Relaxed crystal structures

CuNiO2 (C2/m), relaxed in r2SCAN+U:
{"group": "C2/m", "cell": {"a": 5.451, "b": 2.835, "c": 5.641, "beta": 118.27}, "sites": [["Cu", "2a", 0, 0, 0], ["Ni", "2c", 0, 0, 0.5], ["O", "4i", 0.4269, 0, 0.7322]]}

Lu3CuO6 (P-1), relaxed in r2SCAN+U:
{"group": "P-1", "cell": {"a": 3.458, "b": 5.319, "c": 6.788, "alpha": 90.28, "beta": 102.19, "gamma": 91.85}, "sites": [["Lu", "1a", 0, 0, 0], ["Lu", "2i", 0.3906, 0.4658, 0.7314], ["Cu", "1b", 0, 0, 0.5], ["O", "2i", 0.1258, 0.8107, 0.2961], ["O", "2i", 0.1558, 0.3028, 0.3938], ["O", "2i", 0.4742, 0.7417, 0.9728]]}

Lu3CuO6 (P-1), relaxed in HSE06:
{"group": "P-1", "cell": {"a": 3.472, "b": 5.32, "c": 6.804, "alpha": 90.28, "beta": 102.04, "gamma": 91.79}, "sites": [["Lu", "1a", 0, 0, 0], ["Lu", "2i", 0.3921, 0.4662, 0.7315], ["Cu", "1b", 0, 0, 0.5], ["O", "2i", 0.1207, 0.812, 0.2976], ["O", "2i", 0.1539, 0.2994, 0.3949], ["O", "2i", 0.4748, 0.7415, 0.9733]]}
